Relaxed point defects in MgHgZn2Se4 (I-42m)

Each is one defect in a periodic cell, named by the atoms that it adds and removes. Nearby atoms may have rearranged, and its site needn't be the most stable one. Unless it was free, the lattice is the bulk crystal's, which may come from another functional.

One Se vacancy (Hg6Mg6Se23Zn12, charge +2), relaxed in r2SCAN:
47
Lattice="2.9091 -8.7274 -5.9446 2.9091 8.7274 -5.9446 8.7274 -2.9091 5.9446" pbc="T T T"
Zn 5.845 -2.92 -8.977
Zn 9.112 -0.386 -8.551
Zn 5.447 3.305 -8.572
Se 4.286 -4.29 -7.603
Se 7.3 -1.527 -7.516
Se 4.328 1.479 -7.543
Hg 6.148 -5.484 -6.283
Mg 2.926 -2.863 -5.972
Mg 8.72 2.897 -5.952
Mg 8.724 -2.939 -5.888
Hg 11.584 -0.045 -5.893
Hg 5.875 0.059 -5.868
Hg 5.772 5.751 -5.893
Se 4.315 -1.474 -4.366
Se 7.288 -4.348 -4.283
Se 13.192 -4.251 -4.316
Se 10.108 -1.498 -4.306
Se 7.37 1.52 -4.309
Se 4.314 4.257 -4.319
Zn 8.783 -5.861 -2.998
Zn 11.606 -2.897 -2.982
Zn 5.785 -2.839 -2.984
Zn 2.896 0.017 -3.016
Zn 5.865 2.891 -2.957
Zn 8.718 5.783 -3.015
Zn 8.743 0.023 -2.919
Se 10.169 -10.172 -1.661
Se 1.47 -1.467 -1.653
Se 7.237 -7.219 -1.614
Se 4.426 -4.397 -1.617
Se 10.219 -4.412 -1.632
Se 7.225 -1.408 -1.615
Se 4.427 1.362 -1.626
Se 10.258 1.432 -1.591
Se 7.229 4.424 -1.586
Mg 11.323 5.504 -0.381
Hg 8.706 -2.926 -0.021
Mg 5.86 0.007 -0.002
Mg 11.607 -0.033 0.006
Hg 8.753 2.931 0.016
Se 10.199 -7.191 1.532
Se 4.428 -1.445 1.544
Se 7.217 -4.417 1.584
Se 10.208 -1.437 1.59
Se 7.262 1.409 1.582
Zn 8.701 -5.815 2.926
Zn 8.746 -0.022 2.919

One Se vacancy (Hg6Mg6Se23Zn12, charge -2), relaxed in r2SCAN:
47
Lattice="2.9091 -8.7274 -5.9446 2.9091 8.7274 -5.9446 8.7274 -2.9091 5.9446" pbc="T T T"
Zn 5.815 -2.905 -8.932
Zn 8.216 0.61 -8.682
Zn 6.46 2.344 -8.704
Se 4.396 -4.32 -7.554
Se 7.338 -1.512 -7.567
Se 4.336 1.476 -7.567
Mg 2.952 2.924 -5.988
Mg 8.615 -3.019 -5.929
Hg 5.754 -0.12 -5.949
Hg 4.88 -6.728 -5.646
Se 7.136 -4.517 -4.477
Se 13.249 -4.187 -4.416
Se 10.106 -1.539 -4.397
Se 7.322 1.494 -4.405
Se 4.353 4.351 -4.395
Se 4.298 -1.565 -4.319
Zn 8.692 -5.742 -3.055
Zn 5.901 -3.004 -3.019
Zn 11.647 -2.891 -2.998
Zn 8.718 -0.01 -3.021
Zn 2.999 0.052 -2.967
Zn 5.805 2.876 -2.992
Se 10.211 -10.156 -1.685
Se 1.457 -1.419 -1.664
Se 10.249 1.408 -1.658
Se 7.222 4.45 -1.658
Se 10.246 -4.414 -1.637
Se 7.224 -1.41 -1.63
Se 4.374 1.501 -1.583
Se 7.327 -7.169 -1.548
Se 4.455 -4.357 -1.533
Mg 5.776 0.045 -0.052
Hg 8.784 2.999 -0.054
Mg 11.645 -5.898 -0.039
Mg 5.898 -5.762 0.023
Hg 8.757 -2.892 -0.006
Hg 8.829 -8.642 0.081
Hg 3.033 -2.779 0.067
Se 7.264 1.473 1.525
Se 10.265 -1.373 1.58
Se 10.429 -7.359 1.699
Se 7.268 -4.365 1.656
Se 4.312 -1.173 1.674
Zn 8.847 -5.888 2.919
Zn 5.734 -2.771 2.915
Zn 8.777 0.117 2.954
Mg 8.807 -2.802 5.773

One Se vacancy (Hg6Mg6Se23Zn12, charge -1, atomic moments summing to 0.5 μB), loosely relaxed in r2SCAN:
47
Lattice="2.9091 -8.7274 -5.9446 2.9091 8.7274 -5.9446 8.7274 -2.9091 5.9446" pbc="T T T"
Zn 5.776 -2.964 -8.923
Zn 9.09 -0.31 -8.581
Se 4.411 1.539 -7.676
Se 4.414 -4.37 -7.474
Se 7.309 -1.504 -7.537
Mg 2.973 2.907 -6.018
Mg 8.613 -3.05 -5.918
Hg 5.783 0.053 -5.915
Hg 4.773 -6.602 -5.094
Se 7.104 -4.522 -4.477
Se 13.279 -4.208 -4.395
Se 4.304 -1.489 -4.359
Se 10.089 -1.539 -4.394
Se 7.314 1.532 -4.325
Se 4.328 4.307 -4.35
Zn 3.042 -5.751 -3.101
Zn 8.698 -5.752 -3.103
Zn 5.883 -2.946 -3.068
Zn 11.673 -2.89 -3.036
Zn 8.732 -0.001 -2.997
Zn 3.006 0.093 -2.934
Zn 5.743 2.854 -2.888
Se 10.269 -10.194 -1.655
Se 10.219 -4.376 -1.691
Se 1.439 -1.379 -1.668
Se 10.261 1.421 -1.652
Se 7.248 -7.178 -1.599
Se 4.429 -4.366 -1.627
Se 7.209 -1.397 -1.65
Se 7.237 4.431 -1.627
Se 4.261 1.551 -1.464
Mg 11.668 -5.794 -0.116
Mg 0.155 0.131 -0.086
Mg 5.811 0.11 -0.096
Hg 8.768 -8.75 0.01
Mg 5.781 -5.792 -0.011
Hg 2.905 -2.898 -0.009
Hg 8.774 -2.832 -0.019
Hg 8.798 2.98 -0.011
Se 10.244 -7.168 1.546
Se 7.247 -4.389 1.549
Se 4.504 -1.383 1.576
Se 10.278 -1.364 1.571
Se 7.272 1.446 1.56
Zn 8.744 -5.78 2.933
Zn 5.868 -2.915 2.956
Zn 8.815 0.106 2.982

One Mg vacancy (Hg6Mg5Se24Zn12, charge -2), loosely relaxed in r2SCAN:
47
Lattice="2.9091 -8.7274 -5.9446 2.9091 8.7274 -5.9446 8.7274 -2.9091 5.9446" pbc="T T T"
Zn 5.751 -2.871 -8.948
Se 4.316 -4.343 -7.558
Se 7.336 -1.508 -7.552
Se 4.318 1.513 -7.55
Mg 8.742 -2.919 -5.95
Hg 5.815 -0.008 -5.966
Mg 2.913 2.929 -5.951
Hg 5.684 -5.947 -5.842
Se 4.186 -7.465 -4.401
Se 7.304 -4.333 -4.359
Se 13.278 -4.192 -4.387
Se 4.31 -1.516 -4.344
Se 10.158 -1.508 -4.344
Se 7.325 1.497 -4.337
Se 4.327 4.337 -4.346
Zn 5.78 -8.655 -3.022
Zn 2.998 -5.872 -3.023
Zn 8.709 -5.832 -2.974
Zn 11.701 -2.974 -3.014
Zn 5.814 -2.931 -2.966
Zn 8.764 -0.005 -2.966
Zn 5.811 2.925 -2.961
Zn 2.848 -0.068 -2.935
Se 10.354 -10.354 -1.553
Se 7.233 -7.242 -1.583
Se 4.396 -4.4 -1.584
Se 10.233 -4.425 -1.609
Se 7.228 -1.411 -1.604
Se 1.277 -1.286 -1.561
Se 4.388 1.411 -1.615
Se 10.227 1.437 -1.598
Se 7.253 4.404 -1.602
Hg 8.862 -8.841 -0.1
Hg 2.793 -2.766 -0.09
Mg 11.636 -5.859 -0.007
Mg 5.826 -5.809 -0.003
Hg 8.738 -2.92 0.032
Mg 5.8 0.012 -0.009
Hg 8.838 3.031 0.135
Se 10.235 -7.253 1.605
Se 7.22 -4.412 1.61
Se 4.405 -1.401 1.599
Se 10.239 -1.396 1.597
Se 7.229 1.417 1.588
Zn 8.809 -5.783 3.002
Zn 5.86 -2.825 3.015
Zn 8.653 -0.049 3.011

One Mg vacancy (Hg6Mg5Se24Zn12, charge -1, atomic moments summing to 0.7 μB), relaxed in r2SCAN:
47
Lattice="2.9091 -8.7274 -5.9446 2.9091 8.7274 -5.9446 8.7274 -2.9091 5.9446" pbc="T T T"
Zn 5.759 -2.859 -8.928
Se 4.329 -4.344 -7.546
Se 7.338 -1.508 -7.538
Se 4.306 1.502 -7.535
Hg 5.819 -0.01 -5.952
Mg 2.923 2.942 -5.954
Mg 8.722 2.902 -5.954
Mg 8.734 -2.934 -5.945
Hg 5.688 -5.954 -5.844
Se 4.17 -7.441 -4.383
Se 13.294 -4.187 -4.385
Se 7.292 -4.345 -4.349
Se 4.301 -1.518 -4.335
Se 10.158 -1.523 -4.34
Se 7.324 1.495 -4.332
Se 4.323 4.346 -4.333
Zn 5.758 -8.656 -3.004
Zn 2.95 -5.872 -2.985
Zn 8.728 -5.825 -2.98
Zn 11.706 -2.974 -3.005
Zn 5.808 -2.929 -2.968
Zn 2.88 -0.009 -2.968
Zn 8.753 -0.012 -2.97
Zn 5.826 2.928 -2.959
Zn 11.633 2.918 -2.957
Se 7.256 -7.255 -1.586
Se 4.365 -4.388 -1.583
Se 10.242 -4.427 -1.614
Se 7.225 -1.418 -1.612
Se 1.298 -1.311 -1.624
Se 4.394 1.422 -1.609
Se 10.208 1.425 -1.593
Se 7.262 4.405 -1.599
Hg 8.844 -8.854 -0.052
Mg 11.635 -5.857 -0.007
Hg 8.748 -2.918 0.004
Hg 2.797 -2.768 -0.017
Mg 5.821 0.018 -0.016
Hg 8.858 3.045 0.127
Se 10.224 -7.249 1.619
Se 7.218 -4.418 1.579
Se 4.408 -1.379 1.606
Se 10.247 -1.392 1.577
Se 7.249 1.417 1.595
Zn 5.847 -2.874 2.978
Zn 8.713 -0.024 2.981
Se 7.451 -1.62 4.334

One Hg vacancy (Hg5Mg6Se24Zn12, charge -2), relaxed in r2SCAN:
47
Lattice="2.9091 -8.7274 -5.9446 2.9091 8.7274 -5.9446 8.7274 -2.9091 5.9446" pbc="T T T"
Zn 5.914 -2.845 -8.855
Zn 8.648 -0.083 -8.85
Zn 5.731 2.84 -8.855
Se 4.321 -4.296 -7.548
Se 7.196 -1.377 -7.442
Se 4.437 1.381 -7.447
Mg 8.658 -2.839 -6.012
Mg 2.974 2.833 -6.006
Hg 5.821 -5.818 -5.937
Mg 2.988 -2.829 -5.888
Hg 11.602 0.037 -5.915
Mg 8.65 2.838 -5.904
Hg 5.821 5.761 -5.939
Se 4.451 -1.375 -4.451
Se 7.2 1.369 -4.466
Se 4.319 -7.317 -4.342
Se 7.326 -4.296 -4.344
Se 13.149 -4.307 -4.337
Se 10.124 -1.511 -4.343
Se 4.303 4.294 -4.329
Zn 8.659 0.075 -3.056
Zn 5.907 2.83 -3.059
Zn 8.727 -5.796 -2.972
Zn 5.731 -2.85 -3.043
Zn 2.991 -0.091 -3.039
Zn 11.637 2.907 -2.963
Zn 8.72 5.816 -2.968
Zn 11.701 -2.813 -2.918
Se 10.225 -10.213 -1.601
Se 7.212 -7.217 -1.623
Se 4.414 -4.428 -1.629
Se 10.247 -4.408 -1.607
Se 1.42 -1.407 -1.604
Se 7.221 -1.411 -1.612
Se 4.408 1.411 -1.611
Se 10.231 1.385 -1.611
Se 7.205 4.411 -1.613
Hg 8.732 -2.895 -0.007
Mg 0.009 0.006 -0.001
Mg 5.812 -0.002 -0.015
Hg 8.756 2.938 -0.005
Se 10.251 -7.205 1.6
Se 7.209 -4.426 1.594
Se 4.401 -1.405 1.605
Se 10.246 -1.413 1.614
Se 7.228 1.409 1.596
Zn 8.752 0.012 2.973

One Hg vacancy (Hg5Mg6Se24Zn12, charge -1, atomic moments summing to 0.7 μB), relaxed in r2SCAN:
47
Lattice="2.9091 -8.7274 -5.9446 2.9091 8.7274 -5.9446 8.7274 -2.9091 5.9446" pbc="T T T"
Zn 5.849 -2.863 -8.893
Zn 8.681 -0.026 -8.893
Zn 5.789 2.865 -8.883
Se 4.318 -4.297 -7.55
Se 7.234 -1.406 -7.515
Se 4.43 1.392 -7.504
Mg 2.977 2.825 -5.955
Hg 5.818 5.775 -5.952
Hg 5.838 -5.794 -5.94
Mg 2.991 -2.83 -5.895
Mg 8.661 -2.839 -5.94
Mg 8.649 2.827 -5.904
Se 4.324 -7.311 -4.362
Se 13.134 -4.31 -4.366
Se 4.454 -1.37 -4.443
Se 7.185 1.37 -4.439
Se 7.313 -4.29 -4.317
Se 10.135 -1.482 -4.328
Se 4.316 4.306 -4.318
Zn 8.737 -5.8 -2.975
Zn 5.739 -2.829 -3.01
Zn 2.985 -0.079 -3.032
Zn 8.656 0.078 -3.024
Zn 5.868 2.825 -3.017
Zn 11.641 2.898 -2.967
Zn 8.723 5.812 -2.971
Zn 11.677 -2.856 -2.942
Se 10.225 -10.217 -1.611
Se 7.218 -7.214 -1.618
Se 4.421 -4.422 -1.617
Se 10.244 -4.409 -1.601
Se 1.423 -1.414 -1.617
Se 7.228 -1.407 -1.595
Se 4.396 1.403 -1.597
Se 10.253 1.371 -1.599
Se 7.179 4.427 -1.615
Hg 8.716 -8.69 0.011
Hg 8.722 -2.909 0.004
Mg 0.014 0.004 -0.02
Mg 5.811 -0.004 -0.004
Hg 8.731 2.921 -0.021
Se 10.261 -7.213 1.606
Se 7.201 -4.443 1.603
Se 4.396 -1.414 1.608
Se 10.239 -1.426 1.618
Se 7.229 1.409 1.596
Zn 8.749 0.01 2.967

One Zn vacancy (Hg6Mg6Se24Zn11, charge -2), loosely relaxed in r2SCAN:
47
Lattice="2.9091 -8.7274 -5.9446 2.9091 8.7274 -5.9446 8.7274 -2.9091 5.9446" pbc="T T T"
Zn 5.832 -2.924 -8.917
Se 4.326 1.561 -7.642
Se 4.326 -4.321 -7.521
Se 7.299 -1.502 -7.537
Mg 8.718 -2.9 -5.952
Hg 5.642 0.075 -6.015
Mg 2.938 2.855 -5.999
Mg 2.968 -8.702 -5.903
Hg 5.725 -5.957 -5.856
Se 7.315 -4.321 -4.365
Se 10.147 -1.494 -4.371
Se 7.315 1.504 -4.391
Se 4.322 4.324 -4.382
Se 4.257 -7.311 -4.261
Se 13.135 -4.316 -4.327
Se 4.332 -1.513 -4.322
Zn 5.755 -8.739 -3.049
Zn 8.683 -5.825 -2.976
Zn 2.907 -0.032 -2.951
Zn 8.75 0.026 -3.021
Zn 5.82 2.909 -3.016
Zn 5.821 -2.949 -2.895
Zn 11.639 -2.87 -2.903
Se 4.398 -4.467 -1.699
Se 10.218 -10.217 -1.555
Se 7.198 -7.253 -1.625
Se 10.21 -4.435 -1.605
Se 1.408 -1.414 -1.574
Se 7.257 -1.379 -1.614
Se 4.42 1.418 -1.614
Se 10.236 1.421 -1.619
Se 7.225 4.407 -1.611
Mg 5.791 -5.763 -0.067
Hg 3.059 -2.996 -0.087
Hg 8.732 -2.911 0.017
Mg 5.818 -0.002 -0.008
Hg 8.76 2.906 0.009
Hg 8.794 -8.533 0.081
Mg 11.588 -5.849 0.051
Se 7.209 -4.407 1.606
Se 4.425 -1.416 1.606
Se 10.238 -1.396 1.622
Se 7.226 1.399 1.611
Se 10.288 -7.234 1.694
Zn 8.78 -5.818 2.912
Zn 5.837 -2.888 2.994
Zn 8.725 -0.004 3.02

One Zn vacancy (Hg6Mg6Se24Zn11, charge -1, atomic moments summing to 0.7 μB), loosely relaxed in r2SCAN:
47
Lattice="2.9091 -8.7274 -5.9446 2.9091 8.7274 -5.9446 8.7274 -2.9091 5.9446" pbc="T T T"
Mg 5.832 0.011 -11.842
Zn 5.835 -2.923 -8.913
Zn 8.688 -0.007 -8.906
Se 4.367 1.573 -7.7
Se 4.328 -4.33 -7.53
Se 7.289 -1.495 -7.524
Hg 5.618 0.096 -6.006
Mg 2.962 2.848 -6.011
Hg 5.766 -5.904 -5.88
Mg 2.895 -2.922 -5.913
Mg 8.718 -2.903 -5.946
Se 10.145 -1.498 -4.365
Se 7.302 1.503 -4.387
Se 4.322 4.319 -4.38
Se 4.307 -7.329 -4.29
Se 7.321 -4.319 -4.348
Se 13.126 -4.335 -4.325
Se 4.337 -1.507 -4.317
Zn 8.71 -5.817 -2.978
Zn 2.906 -0.027 -2.96
Zn 8.733 0.016 -3.025
Zn 5.817 2.907 -3.007
Zn 5.823 -2.943 -2.895
Zn 11.645 -2.876 -2.909
Zn 8.736 5.827 -2.949
Se 4.374 -4.477 -1.736
Se 10.211 -10.219 -1.57
Se 7.212 -7.223 -1.602
Se 10.22 -4.427 -1.6
Se 1.413 -1.417 -1.567
Se 7.245 -1.381 -1.607
Se 4.413 1.41 -1.607
Se 10.235 1.408 -1.626
Se 7.222 4.404 -1.61
Hg 3.046 -3.01 -0.076
Mg 5.768 -5.749 -0.045
Hg 8.745 -2.893 0.006
Mg 5.813 -0.005 0.005
Hg 8.748 2.895 0.007
Hg 8.779 -8.587 0.078
Se 7.22 -4.396 1.603
Se 4.394 -1.419 1.613
Se 10.254 -1.398 1.61
Se 7.226 1.393 1.617
Se 10.26 -7.209 1.657
Zn 8.755 -5.811 2.949
Zn 8.734 -0.011 3

One interstitial Se atom (Hg6Mg6Se25Zn12, charge -2), loosely relaxed in r2SCAN:
49
Lattice="2.9091 -8.7274 -5.9446 2.9091 8.7274 -5.9446 8.7274 -2.9091 5.9446" pbc="T T T"
Zn 5.827 -2.922 -9.008
Se 4.371 -4.342 -7.629
Se 7.311 -1.518 -7.606
Se 4.261 1.542 -7.58
Hg 5.825 -5.942 -6.026
Mg 8.686 -2.951 -5.982
Hg 5.794 0.062 -6.01
Mg 8.604 3.012 -5.801
Hg 5.862 5.795 -5.82
Se 4.308 -7.382 -4.37
Se 7.183 -4.294 -4.411
Se 13.118 -4.317 -4.402
Se 4.389 -1.594 -4.45
Se 10.146 -1.55 -4.443
Se 4.29 4.239 -4.376
Se 7.266 1.473 -4.306
Se 1.967 1.292 -4.006
Se 9.583 -7.008 -3.826
Zn 5.856 -8.739 -2.987
Zn 2.9 -5.84 -3.007
Zn 5.79 -2.92 -3.003
Zn 11.626 -2.909 -3.017
Zn 8.805 -0.017 -2.969
Zn 5.754 2.84 -2.943
Zn 3.226 -0.254 -2.803
Zn 8.294 -5.525 -2.62
Se 10.462 1.5 -2.026
Se 10.303 -10.203 -1.669
Se 7.247 -1.542 -1.705
Se 4.371 -4.422 -1.619
Se 10.175 -4.283 -1.559
Se 1.5 -1.515 -1.594
Se 7.215 4.399 -1.645
Se 6.989 -7.224 -1.386
Se 4.615 1.283 -1.428
Mg 11.691 -5.787 -0.177
Hg 8.759 -8.734 -0.07
Mg 11.405 0.022 -0.057
Hg 9.026 -2.668 0.215
Mg 6.257 0.053 0.169
Hg 8.384 2.918 0.208
Se 8.883 0.362 0.421
Se 10.391 -7.25 1.409
Se 7.286 -4.279 1.516
Se 4.508 -1.37 1.596
Zn 8.897 -5.766 2.694
Zn 8.621 0.213 2.822
Zn 5.866 -2.9 2.982
Mg 8.758 -2.964 5.848

One interstitial Se atom (Hg6Mg6Se25Zn12, charge -1, atomic moments summing to 0.7 μB), loosely relaxed in r2SCAN:
49
Lattice="2.9091 -8.7274 -5.9446 2.9091 8.7274 -5.9446 8.7274 -2.9091 5.9446" pbc="T T T"
Zn 5.787 -2.911 -8.95
Se 4.349 1.554 -7.68
Se 7.322 -1.507 -7.599
Se 4.292 -4.24 -7.502
Hg 5.794 -5.874 -6.026
Mg 8.733 -2.917 -5.993
Hg 5.783 0.044 -6.018
Mg 8.64 2.97 -5.86
Hg 5.796 5.812 -5.825
Se 4.326 -7.319 -4.363
Se 7.212 -4.252 -4.438
Se 13.125 -4.34 -4.403
Se 10.144 -1.491 -4.412
Se 4.47 -1.578 -4.343
Se 7.267 1.503 -4.327
Se 4.258 4.249 -4.327
Se 9.701 -6.976 -4.148
Zn 5.827 -8.71 -2.971
Zn 2.946 -5.767 -3.029
Zn 5.827 -2.961 -2.97
Zn 11.641 -2.907 -3.042
Zn 8.786 0.036 -3.021
Zn 5.806 2.921 -2.927
Zn 8.695 5.871 -2.923
Zn 8.382 -5.573 -2.805
Zn 3.16 -0.125 -2.759
Se 10.351 1.509 -1.829
Se 10.174 -4.364 -1.701
Se 7.223 -1.419 -1.742
Se 10.241 -10.165 -1.599
Se 4.381 -4.38 -1.577
Se 1.459 -1.401 -1.558
Se 7.27 4.383 -1.584
Se 7.098 -7.188 -1.491
Se 4.555 1.366 -1.471
Mg 11.548 -0.036 -0.063
Hg 8.759 -8.658 0.015
Mg 11.633 -5.62 -0.037
Hg 8.619 -2.912 -0.039
Mg 6.149 -0.019 0.117
Hg 8.715 2.676 0.06
Se 9.127 -0.099 0.908
Se 10.974 -2.25 1.163
Se 10.313 -7.139 1.52
Se 7.201 -4.331 1.615
Se 4.458 -1.361 1.602
Zn 8.829 -5.711 2.858
Zn 8.414 0.393 3.105
Mg 8.724 -2.894 5.926

One interstitial Mg atom (Hg6Mg7Se24Zn12, charge +2), loosely relaxed in r2SCAN:
49
Lattice="2.9091 -8.7274 -5.9446 2.9091 8.7274 -5.9446 8.7274 -2.9091 5.9446" pbc="T T T"
Zn 5.976 -2.917 -8.896
Se 4.337 -4.342 -7.54
Se 7.339 -1.471 -7.53
Se 4.357 1.521 -7.523
Mg 8.709 2.902 -5.96
Mg 8.726 -2.891 -5.945
Hg 5.832 0.01 -5.912
Mg 2.935 2.911 -5.943
Hg 5.984 -6.049 -5.752
Mg 2.917 -2.903 -5.847
Se 7.305 -4.29 -4.353
Se 13.146 -4.31 -4.351
Se 10.136 -1.481 -4.364
Se 4.345 4.324 -4.368
Se 4.268 -7.353 -4.32
Se 4.332 -1.481 -4.32
Se 7.327 1.511 -4.329
Mg 11.633 -5.816 -3.085
Zn 5.819 -8.746 -2.99
Zn 2.911 -5.796 -2.959
Zn 5.78 -2.93 -2.971
Zn 2.892 -0.035 -2.961
Zn 8.733 0.007 -3.005
Zn 5.818 2.913 -3.004
Zn 8.577 -5.802 -2.936
Zn 11.635 -2.746 -2.944
Se 7.232 -1.419 -1.654
Se 7.178 4.457 -1.65
Se 10.184 -10.252 -1.6
Se 7.193 -7.253 -1.599
Se 4.409 -4.411 -1.606
Se 10.208 -4.383 -1.591
Se 1.416 -1.424 -1.602
Se 4.398 1.417 -1.646
Se 10.276 1.362 -1.644
Hg 8.734 2.918 -0.281
Mg 5.789 -0.03 -0.092
Hg 8.737 -8.689 0.005
Hg 2.954 -2.888 0.002
Hg 8.496 -2.728 0.196
Se 10.228 -7.239 1.616
Se 7.208 -4.457 1.626
Se 4.434 -1.377 1.582
Se 10.264 -1.419 1.599
Se 7.216 1.405 1.581
Zn 5.805 -2.907 2.932
Zn 8.762 -5.819 2.975
Zn 8.732 -0.146 2.998
Mg 8.759 -2.888 5.874

One interstitial Hg atom (Hg7Mg6Se24Zn12, charge +2), relaxed in r2SCAN:
49
Lattice="2.9091 -8.7274 -5.9446 2.9091 8.7274 -5.9446 8.7274 -2.9091 5.9446" pbc="T T T"
Zn 8.751 -0.012 -8.871
Zn 5.849 2.901 -8.863
Zn 5.973 -2.935 -8.702
Se 4.344 -4.369 -7.53
Se 7.428 -1.499 -7.413
Se 4.363 1.577 -7.408
Hg 5.779 -5.902 -5.854
Mg 2.97 -2.921 -5.946
Hg 5.822 -0.038 -5.884
Hg 11.658 0.018 -5.891
Mg 8.7 2.896 -5.877
Mg 8.713 -2.945 -5.772
Mg 2.927 2.882 -5.772
Hg 11.654 -5.81 -4.405
Se 4.295 -7.384 -4.267
Se 7.292 -4.393 -4.282
Se 10.225 -1.575 -4.309
Se 4.334 -1.53 -4.309
Se 7.32 1.484 -4.265
Se 4.306 4.416 -4.341
Se 13.382 -4.109 -4.054
Zn 8.721 -0.148 -3.05
Zn 5.692 2.892 -3.06
Zn 2.929 -0.03 -2.968
Zn 5.812 -2.943 -2.947
Zn 8.601 -5.835 -2.82
Zn 11.647 -2.788 -2.746
Se 10.46 1.193 -1.767
Se 7.041 4.619 -1.775
Se 4.441 -4.435 -1.571
Se 10.234 -4.443 -1.573
Se 7.255 -1.458 -1.613
Se 1.455 -1.446 -1.604
Se 4.367 1.444 -1.624
Se 10.192 -10.304 -1.523
Se 7.18 -7.27 -1.492
Hg 8.767 2.922 -1.417
Mg 5.79 -0.016 -0.153
Hg 2.998 -2.903 -0.004
Hg 8.72 -2.929 0.024
Mg 0.089 -0.016 -0.045
Se 10.333 -7.27 1.577
Se 7.246 -4.44 1.643
Se 4.433 -1.318 1.563
Se 10.202 -1.456 1.652
Se 7.028 1.184 1.796
Zn 5.867 -2.788 2.849
Zn 8.904 -5.812 2.873
Zn 8.747 -0.158 3.115

One interstitial Hg atom (Hg7Mg6Se24Zn12, charge +1, atomic moments summing to 0.6 μB), loosely relaxed in r2SCAN:
49
Lattice="2.9091 -8.7274 -5.9446 2.9091 8.7274 -5.9446 8.7274 -2.9091 5.9446" pbc="T T T"
Zn 8.754 -0.025 -8.857
Zn 5.847 2.904 -8.872
Zn 5.984 -2.95 -8.7
Se 4.368 -4.377 -7.503
Se 7.45 -1.521 -7.39
Se 4.351 1.605 -7.4
Mg 2.993 -2.909 -5.948
Hg 5.818 -0.037 -5.949
Hg 11.661 -0.015 -5.888
Mg 8.683 2.911 -5.868
Mg 2.968 8.659 -5.919
Hg 5.805 -5.899 -5.834
Mg 8.768 -3.032 -5.838
Hg 11.661 -5.779 -4.515
Se 4.243 4.39 -4.385
Se 4.317 -7.377 -4.266
Se 7.323 -4.386 -4.262
Se 10.219 -1.632 -4.341
Se 4.342 -1.511 -4.304
Se 7.303 1.466 -4.299
Se 13.43 -4.079 -3.924
Zn 8.731 -0.145 -3.095
Zn 5.691 2.89 -3.109
Zn 5.823 -2.928 -2.941
Zn 2.933 -0.018 -2.95
Zn 8.612 -5.847 -2.785
Zn 11.652 -2.791 -2.742
Se 10.469 1.159 -1.901
Se 6.987 4.635 -1.916
Se 4.43 -4.418 -1.571
Se 1.432 -1.441 -1.605
Se 7.259 -1.424 -1.61
Se 4.397 1.448 -1.616
Se 10.201 -10.351 -1.499
Se 7.163 -7.274 -1.457
Se 10.233 -4.43 -1.549
Hg 8.772 2.944 -1.285
Mg 5.845 0.04 -0.094
Hg 2.964 -2.899 0.018
Hg 8.718 -2.915 0.036
Mg 11.561 0.012 0.093
Se 10.347 -7.268 1.546
Se 4.423 -1.307 1.535
Se 7.245 -4.426 1.637
Se 10.203 -1.434 1.667
Se 7.02 1.166 1.912
Zn 8.89 -5.828 2.861
Zn 5.841 -2.791 2.852
Zn 8.743 -0.145 3.155

One interstitial Zn atom (Hg6Mg6Se24Zn13, charge +2), loosely relaxed in r2SCAN:
49
Lattice="2.9091 -8.7274 -5.9446 2.9091 8.7274 -5.9446 8.7274 -2.9091 5.9446" pbc="T T T"
Zn 5.99 -2.951 -8.92
Zn 8.739 -0.04 -8.942
Se 4.344 -4.343 -7.573
Se 7.348 -1.498 -7.547
Se 4.363 1.493 -7.539
Mg 8.737 -2.913 -5.96
Mg 2.956 2.897 -5.959
Mg 2.928 -2.921 -5.885
Hg 5.851 -0.006 -5.924
Hg 5.996 -6.109 -5.747
Se 7.3 -4.31 -4.374
Se 10.162 -1.506 -4.39
Se 4.377 4.308 -4.39
Se 4.259 -7.382 -4.326
Se 13.145 -4.355 -4.335
Se 4.348 -1.507 -4.347
Se 7.353 1.486 -4.344
Zn 2.909 -5.809 -2.961
Zn 8.603 -5.822 -2.981
Zn 11.638 -5.839 -3.035
Zn 5.788 -2.939 -2.978
Zn 11.649 -2.783 -2.969
Zn 2.914 -0.068 -2.984
Zn 8.776 -0.014 -3.03
Zn 5.859 2.911 -3.028
Se 7.258 -1.429 -1.675
Se 4.415 1.412 -1.676
Se 10.296 1.353 -1.658
Se 7.207 4.446 -1.659
Se 10.212 -10.26 -1.623
Se 7.214 -7.264 -1.628
Se 4.422 -4.429 -1.621
Se 10.227 -4.417 -1.631
Se 1.428 -1.441 -1.617
Hg 8.764 2.913 -0.275
Mg 5.818 -0.028 -0.117
Hg 8.754 -8.705 -0.02
Mg 5.816 -5.847 -0.038
Hg 2.984 -2.889 -0.012
Hg 8.491 -2.726 0.199
Se 10.244 -7.255 1.592
Se 7.22 -4.475 1.605
Se 4.464 -1.375 1.566
Se 10.288 -1.441 1.581
Se 7.258 1.404 1.58
Zn 8.78 -5.833 2.948
Zn 5.828 -2.915 2.918
Zn 8.763 -0.15 2.97
Mg 8.752 -2.922 5.862
